Relaxed structures from a DFT study of N on O's site next to a vacancy of Zn in InGaZnO4 (P2/m)

They can include metastable forms and reference structures, such as a clean host or a free molecule. Learned potentials proposed many of the starting structures, and made any amorphous part.

A periodic cell (Ga24In24NO95Zn23, charge -2, net moment 1 μB), relaxed in HSE06:
167
Lattice="-9.4983 3.2922 -8.6329 -2.0037 -9.8765 8.6329 -7.7547 6.5843 8.6329" pbc="T T T"
O -11.447 4.945 -5.424
O -8.601 3.288 -5.316
In -10.497 -0.005 -4.331
In -7.62 1.64 -4.321
In -10.492 3.297 -4.285
O -6.631 -0.007 -3.323
O -12.409 3.275 -3.324
O -9.552 -1.653 -3.194
O -9.54 1.616 -3.201
Zn -12.444 -0.006 -1.331
Zn -6.683 -0.001 -1.34
Ga -3.796 1.652 -1.26
Zn -12.44 3.29 -1.325
Zn -6.675 3.285 -1.321
Ga -9.556 -1.653 -1.246
Ga -9.556 1.634 -1.244
Ga -15.315 8.237 -1.241
O -10.47 -3.294 -1.055
O -10.467 -0.015 -1.053
O -10.476 3.248 -1.105
Ga -9.53 4.92 -1.125
Zn -12.416 6.583 -1.147
O -4.708 0.006 -1.024
O -13.486 4.9 -0.987
O -7.712 -1.643 -0.934
O -13.462 1.632 -0.937
O -7.708 1.637 -0.936
O -9.462 4.808 0.846
O -9.553 -4.93 0.933
O -9.548 -1.652 0.924
O -3.793 -1.64 0.947
O -9.55 1.634 0.919
O -3.785 1.652 0.94
O -15.315 4.919 0.917
O -15.324 8.247 0.923
O -12.542 -3.29 1.045
O -12.543 -0.006 1.043
O -6.795 0.002 1.044
O -12.555 3.29 1.039
O -6.761 3.282 1.038
O -12.711 6.58 0.99
O -6.799 -3.29 1.05
O -1.047 0.006 1.053
Ga -7.707 -4.945 1.247
Ga -7.706 -1.641 1.247
Ga -1.95 -1.645 1.245
Ga -7.707 1.659 1.229
Zn -10.572 -6.577 1.332
Zn -4.809 -3.295 1.312
Ga -13.448 -1.648 1.278
Zn -10.562 0.001 1.332
Zn -4.811 0.01 1.32
Ga -13.449 1.646 1.251
Zn -10.569 3.331 1.322
Ga -13.463 4.945 1.254
Zn -16.306 6.579 1.309
Zn -10.568 -3.291 1.353
O -7.71 -4.938 3.191
O -13.45 -1.649 3.21
O -7.708 -1.637 3.187
O -1.943 -1.644 3.193
O -13.447 1.637 3.197
O -7.708 1.656 3.175
O -13.475 4.908 3.201
O -7.682 4.939 3.181
O -13.474 8.248 3.196
O -10.61 -3.289 3.329
O -4.853 -3.291 3.304
O -10.605 0.005 3.313
O -4.853 0.014 3.31
O -16.353 3.285 3.32
O -10.619 3.282 3.304
O -4.849 3.296 3.322
O -16.35 6.571 3.304
O -10.616 6.587 3.367
In -9.644 4.97 4.246
In -6.757 -6.586 4.318
In -9.64 -4.939 4.349
In -3.879 -4.946 4.313
In -6.754 -3.291 4.299
In -3.876 -1.645 4.299
In -6.756 0.009 4.301
In -15.377 1.64 4.313
In -9.632 1.661 4.304
In -12.505 3.292 4.323
In -6.761 3.301 4.305
In -15.375 4.932 4.321
In -12.485 6.583 4.255
In -12.503 -3.292 4.388
In -15.376 -1.656 4.36
In -9.642 -1.639 4.351
In -12.496 -0.006 4.353
In -3.876 1.657 4.352
O -8.65 -6.594 5.321
O -2.912 -6.606 5.304
O -8.633 -3.287 5.303
O -2.902 -3.298 5.31
O -14.409 0.012 5.323
O -8.646 0.026 5.305
O -14.41 3.281 5.333
O -8.668 3.32 5.298
O -11.543 -4.958 5.446
O -5.805 -4.93 5.438
O -14.418 -3.293 5.353
O -11.544 -1.625 5.448
O -5.803 -1.645 5.425
O -17.299 1.646 5.446
O -11.547 1.663 5.444
O -5.833 1.652 5.428
O -5.823 -8.209 5.451
O -11.575 4.917 5.455
Zn -2.951 -6.595 7.292
Zn -8.684 -3.288 7.298
Zn -14.444 -0.002 7.318
Zn -8.686 0.013 7.301
Zn -14.449 3.289 7.316
Zn -8.703 3.305 7.282
Zn -8.702 6.588 7.289
Ga -5.795 -4.936 7.385
Ga -5.799 -1.647 7.372
Ga -17.312 1.645 7.39
Ga -5.811 1.642 7.382
Ga -11.559 1.653 7.397
Ga -11.559 4.942 7.373
N -12.464 -3.293 7.495
Ga -11.534 -1.63 7.515
O -12.481 0.04 7.545
O -6.699 -6.579 7.596
O -9.647 -4.943 7.645
O -6.695 -3.291 7.585
O -9.648 -1.634 7.639
O -18.23 0.01 7.589
O -6.71 -0.011 7.566
O -12.473 3.301 7.61
O -6.729 3.291 7.585
O -3.963 -8.233 7.708
O -3.955 -4.946 7.687
O -15.494 -1.611 7.662
O -15.473 1.653 7.714
O -9.711 1.66 7.699
O -9.719 4.944 7.716
O -11.464 -1.524 9.487
O -5.782 -4.935 9.565
O -5.791 -1.65 9.572
O -11.547 1.651 9.566
O -8.779 -3.289 9.674
O -14.56 -0.003 9.679
O -8.771 0.012 9.677
O -8.798 3.292 9.688
Ga -3.954 -8.227 9.904
Ga -9.701 -4.937 9.87
Ga -15.47 -1.661 9.882
Ga -9.7 -1.644 9.879
Ga -9.706 1.639 9.871
Zn -6.804 -6.581 9.968
Zn -6.813 -3.295 9.961
Zn -12.571 -0.043 9.96
Zn -6.813 -0.007 9.961
O -9.68 -1.644 11.824
O -9.704 1.641 11.824
O -12.62 0.018 11.945
O -6.849 -3.304 11.952
In -8.754 -3.295 12.947
In -11.648 -1.674 12.887
In -8.76 -0.009 12.951
O -10.632 -3.292 13.953
O -7.826 -4.939 14.075

A periodic cell (Ga24In24NO95Zn23, charge -2, net moment 1 μB), relaxed in DD-r2SCAN (24.7% exact exchange):
167
Lattice="-9.4467 3.2725 -8.5453 -1.9887 -9.8174 8.5453 -7.7065 6.545 8.5453" pbc="T T T"
O -11.382 4.915 -5.369
O -8.554 3.27 -5.262
In -10.438 -0.005 -4.286
In -7.578 1.63 -4.275
In -10.434 3.277 -4.238
O -6.591 -0.007 -3.286
O -12.339 3.255 -3.283
O -9.499 -1.643 -3.156
O -9.486 1.606 -3.163
Zn -12.371 -0.007 -1.307
Zn -6.642 -0.001 -1.318
Zn -12.366 3.27 -1.3
Zn -6.635 3.264 -1.296
Ga -9.503 -1.644 -1.225
Ga -9.502 1.623 -1.224
Ga -3.776 1.641 -1.242
Ga -15.231 8.188 -1.22
O -10.415 3.228 -1.086
Ga -9.478 4.89 -1.111
Zn -12.347 6.544 -1.136
O -10.41 -3.274 -1.039
O -10.407 -0.015 -1.036
O -4.681 0.006 -1.009
O -13.411 4.872 -0.974
O -7.669 -1.632 -0.924
O -13.386 1.621 -0.927
O -7.665 1.626 -0.925
O -9.407 4.78 0.846
O -9.496 -4.9 0.926
O -9.491 -1.643 0.918
O -3.77 -1.63 0.941
O -9.493 1.623 0.913
O -3.762 1.642 0.934
O -15.225 4.89 0.91
O -15.233 8.199 0.916
O -12.469 -3.272 1.034
O -6.76 -3.269 1.038
O -12.47 -0.007 1.031
O -6.756 0.002 1.033
O -1.041 0.006 1.042
O -12.483 3.268 1.024
O -6.722 3.262 1.025
O -12.637 6.541 0.985
Ga -7.661 -4.913 1.231
Ga -7.659 -1.63 1.231
Ga -1.937 -1.635 1.228
Ga -13.369 1.635 1.233
Ga -7.66 1.649 1.214
Ga -13.382 4.914 1.234
Zn -10.513 -6.537 1.313
Zn -10.508 -3.271 1.333
Zn -4.783 -3.274 1.293
Ga -13.367 -1.64 1.259
Zn -10.503 0 1.313
Zn -4.785 0.01 1.3
Zn -10.511 3.308 1.3
Zn -16.213 6.54 1.289
O -7.661 1.646 3.143
O -7.631 4.909 3.146
O -7.665 -4.907 3.159
O -13.37 -1.64 3.178
O -7.663 -1.627 3.155
O -1.93 -1.634 3.16
O -13.367 1.626 3.163
O -13.397 4.876 3.165
O -13.396 8.202 3.161
O -10.548 -3.269 3.296
O -4.824 -3.271 3.269
O -10.543 0.003 3.279
O -4.824 0.014 3.276
O -16.258 3.266 3.284
O -10.557 3.259 3.268
O -4.819 3.276 3.287
O -16.254 6.532 3.268
O -10.553 6.548 3.321
In -9.586 4.94 4.195
In -12.412 6.544 4.203
In -6.716 -6.547 4.277
In -9.582 -4.91 4.309
In -3.855 -4.916 4.272
In -12.429 -3.272 4.345
In -6.713 -3.271 4.258
In -15.287 -1.645 4.319
In -9.584 -1.629 4.311
In -3.853 -1.635 4.258
In -12.423 -0.005 4.311
In -6.715 0.009 4.26
In -15.286 1.63 4.271
In -3.853 1.646 4.311
In -9.575 1.651 4.263
In -12.431 3.273 4.281
In -6.721 3.282 4.264
In -15.284 4.903 4.278
O -8.617 3.302 5.248
O -8.598 -6.555 5.274
O -2.894 -6.568 5.254
O -14.333 -3.274 5.305
O -8.581 -3.267 5.257
O -2.883 -3.278 5.262
O -14.324 0.012 5.275
O -8.594 0.027 5.259
O -14.324 3.261 5.284
O -5.786 -8.162 5.396
O -11.475 -4.929 5.398
O -5.77 -4.9 5.388
O -11.476 -1.615 5.4
O -5.768 -1.635 5.375
O -17.197 1.636 5.395
O -5.799 1.643 5.379
O -11.479 1.654 5.394
O -11.505 4.891 5.399
Zn -2.93 -6.557 7.227
Zn -8.629 -3.269 7.237
Zn -8.631 0.015 7.239
Zn -8.649 3.287 7.217
Zn -8.649 6.549 7.221
Ga -5.761 -4.907 7.318
Ga -5.765 -1.638 7.307
Zn -14.356 -0.001 7.255
Ga -17.211 1.635 7.322
Ga -11.491 1.645 7.329
Ga -5.778 1.633 7.317
Zn -14.361 3.27 7.251
Ga -11.491 4.914 7.303
N -12.39 -3.273 7.427
Ga -11.467 -1.62 7.441
O -6.656 -6.541 7.523
O -6.654 -3.272 7.514
O -18.124 0.011 7.517
O -12.406 0.041 7.475
O -6.669 -0.011 7.496
O -12.397 3.284 7.536
O -6.688 3.272 7.513
O -3.939 -8.184 7.633
O -9.591 -4.915 7.57
O -3.93 -4.918 7.612
O -15.404 -1.601 7.586
O -9.593 -1.623 7.566
O -15.383 1.645 7.636
O -9.654 1.652 7.622
O -9.662 4.915 7.639
O -11.394 -1.514 9.4
O -5.743 -4.907 9.47
O -5.752 -1.64 9.476
O -11.475 1.643 9.471
O -8.723 -3.27 9.571
O -14.473 0 9.577
O -8.717 0.012 9.576
O -8.744 3.273 9.588
Ga -3.926 -8.178 9.798
Ga -9.638 -4.907 9.763
Ga -15.374 -1.648 9.776
Ga -9.638 -1.635 9.772
Ga -9.644 1.629 9.767
Zn -6.762 -6.542 9.862
Zn -6.77 -3.276 9.853
Zn -12.499 -0.04 9.85
Zn -6.772 -0.007 9.853
O -9.614 -1.634 11.701
O -9.643 1.632 11.703
O -6.804 -3.285 11.829
O -12.544 0.022 11.821
In -11.574 -1.664 12.747
In -8.699 -3.274 12.817
In -8.704 -0.009 12.821
O -10.568 -3.272 13.812
O -7.777 -4.908 13.938

A periodic cell (Ga24In24NO95Zn23, charge -2, net moment 1 μB), relaxed in r2SCAN:
167
Lattice="-9.5138 3.2959 -8.5977 -2.0024 -9.8877 8.5977 -7.7605 6.5918 8.5977" pbc="T T T"
O -11.463 4.951 -5.407
O -8.614 3.292 -5.302
In -10.513 -0.005 -4.311
In -7.631 1.642 -4.301
In -10.508 3.3 -4.267
O -6.638 -0.007 -3.299
O -12.426 3.279 -3.296
O -9.566 -1.655 -3.172
O -9.554 1.619 -3.179
Zn -12.459 -0.006 -1.311
Zn -6.69 0 -1.323
Zn -12.455 3.296 -1.304
Zn -6.685 3.289 -1.3
Ga -9.572 -1.655 -1.228
Ga -9.572 1.637 -1.227
Ga -3.804 1.653 -1.244
Ga -15.337 8.245 -1.224
O -10.494 3.255 -1.087
Ga -9.549 4.932 -1.119
Zn -12.421 6.591 -1.14
O -10.489 -3.298 -1.039
O -10.486 -0.014 -1.036
O -4.72 0.005 -1.009
O -13.5 4.912 -0.975
O -7.721 -1.644 -0.926
O -13.478 1.635 -0.929
O -7.717 1.638 -0.929
O -9.565 -4.936 0.93
O -9.561 -1.654 0.921
O -3.799 -1.643 0.942
O -9.563 1.638 0.917
O -3.792 1.654 0.935
O -9.483 4.827 0.856
O -15.334 4.926 0.913
O -15.342 8.255 0.919
O -12.552 -3.295 1.034
O -6.802 -3.294 1.039
O -12.553 -0.005 1.031
O -6.798 0.002 1.034
O -1.042 0.005 1.043
O -12.565 3.294 1.026
O -6.766 3.285 1.026
O -12.707 6.588 0.993
Ga -7.713 -4.951 1.235
Ga -7.712 -1.643 1.233
Ga -1.949 -1.647 1.231
Ga -13.462 1.649 1.237
Ga -7.713 1.66 1.218
Ga -13.474 4.953 1.237
Zn -10.586 -6.586 1.317
Zn -10.582 -3.295 1.336
Zn -4.816 -3.299 1.298
Ga -13.461 -1.651 1.26
Zn -10.576 0.002 1.316
Zn -4.818 0.009 1.304
Zn -10.583 3.336 1.305
Zn -16.327 6.587 1.295
O -7.718 -4.943 3.175
O -13.465 -1.652 3.192
O -7.717 -1.639 3.171
O -1.945 -1.646 3.176
O -13.463 1.639 3.179
O -7.716 1.657 3.16
O -13.492 4.912 3.182
O -7.687 4.944 3.162
O -13.49 8.26 3.179
O -10.622 -3.292 3.307
O -4.857 -3.295 3.283
O -10.616 0.004 3.291
O -4.858 0.014 3.288
O -16.372 3.289 3.298
O -10.632 3.282 3.281
O -4.853 3.3 3.299
O -16.368 6.579 3.283
O -10.627 6.594 3.326
In -9.655 4.976 4.222
In -12.497 6.59 4.231
In -6.763 -6.594 4.305
In -3.883 -4.952 4.298
In -9.649 -4.945 4.331
In -6.76 -3.295 4.285
In -15.394 -1.657 4.343
In -9.65 -1.641 4.333
In -3.88 -1.647 4.285
In -12.511 -0.004 4.334
In -6.763 0.009 4.287
In -15.394 1.642 4.298
In -9.643 1.663 4.29
In -3.88 1.658 4.335
In -12.519 3.296 4.308
In -6.768 3.306 4.29
In -15.392 4.938 4.305
In -12.517 -3.296 4.369
O -8.659 -6.601 5.314
O -2.916 -6.615 5.293
O -14.435 -3.297 5.344
O -8.643 -3.29 5.296
O -2.904 -3.301 5.302
O -14.424 0.012 5.314
O -8.656 0.026 5.298
O -14.425 3.284 5.324
O -8.679 3.326 5.287
O -5.825 -8.221 5.434
O -11.555 -4.965 5.433
O -5.81 -4.935 5.425
O -11.555 -1.626 5.436
O -5.808 -1.647 5.412
O -17.318 1.647 5.432
O -11.56 1.664 5.43
O -5.837 1.655 5.415
O -11.585 4.926 5.437
Zn -2.951 -6.604 7.274
Zn -8.692 -3.292 7.285
Zn -14.458 -0.003 7.303
Zn -8.693 0.014 7.287
Zn -14.463 3.292 7.299
Zn -8.71 3.309 7.264
Zn -8.709 6.595 7.268
Ga -5.803 -4.942 7.368
Ga -5.807 -1.648 7.357
Ga -17.333 1.647 7.371
Ga -5.817 1.645 7.365
Ga -11.574 1.654 7.378
Ga -11.573 4.948 7.354
N -12.482 -3.296 7.47
Ga -11.552 -1.637 7.486
O -12.498 0.037 7.527
O -6.72 -0.01 7.546
O -6.709 -6.587 7.575
O -9.658 -4.948 7.624
O -6.707 -3.295 7.565
O -15.506 -1.618 7.637
O -9.66 -1.636 7.62
O -18.255 0.01 7.569
O -12.49 3.305 7.588
O -6.74 3.295 7.564
O -3.963 -8.243 7.683
O -3.955 -4.952 7.664
O -15.488 1.654 7.685
O -9.719 1.663 7.67
O -9.726 4.95 7.688
O -5.787 -4.941 9.525
O -5.796 -1.65 9.53
O -11.484 -1.538 9.462
O -11.559 1.651 9.527
O -8.78 -3.293 9.626
O -14.568 -0.003 9.632
O -8.774 0.013 9.629
O -8.799 3.296 9.641
Ga -9.709 -4.941 9.817
Ga -15.479 -1.664 9.833
Ga -9.708 -1.647 9.825
Ga -9.711 1.642 9.823
Ga -3.952 -8.237 9.852
Zn -6.81 -6.589 9.918
Zn -6.819 -3.298 9.911
Zn -12.584 -0.044 9.908
Zn -6.819 -0.006 9.911
O -9.684 -1.645 11.77
O -9.711 1.643 11.772
O -6.851 -3.308 11.894
O -12.632 0.021 11.887
In -11.657 -1.677 12.826
In -8.76 -3.298 12.893
In -8.766 -0.009 12.9
O -10.642 -3.295 13.904
O -7.829 -4.943 14.026
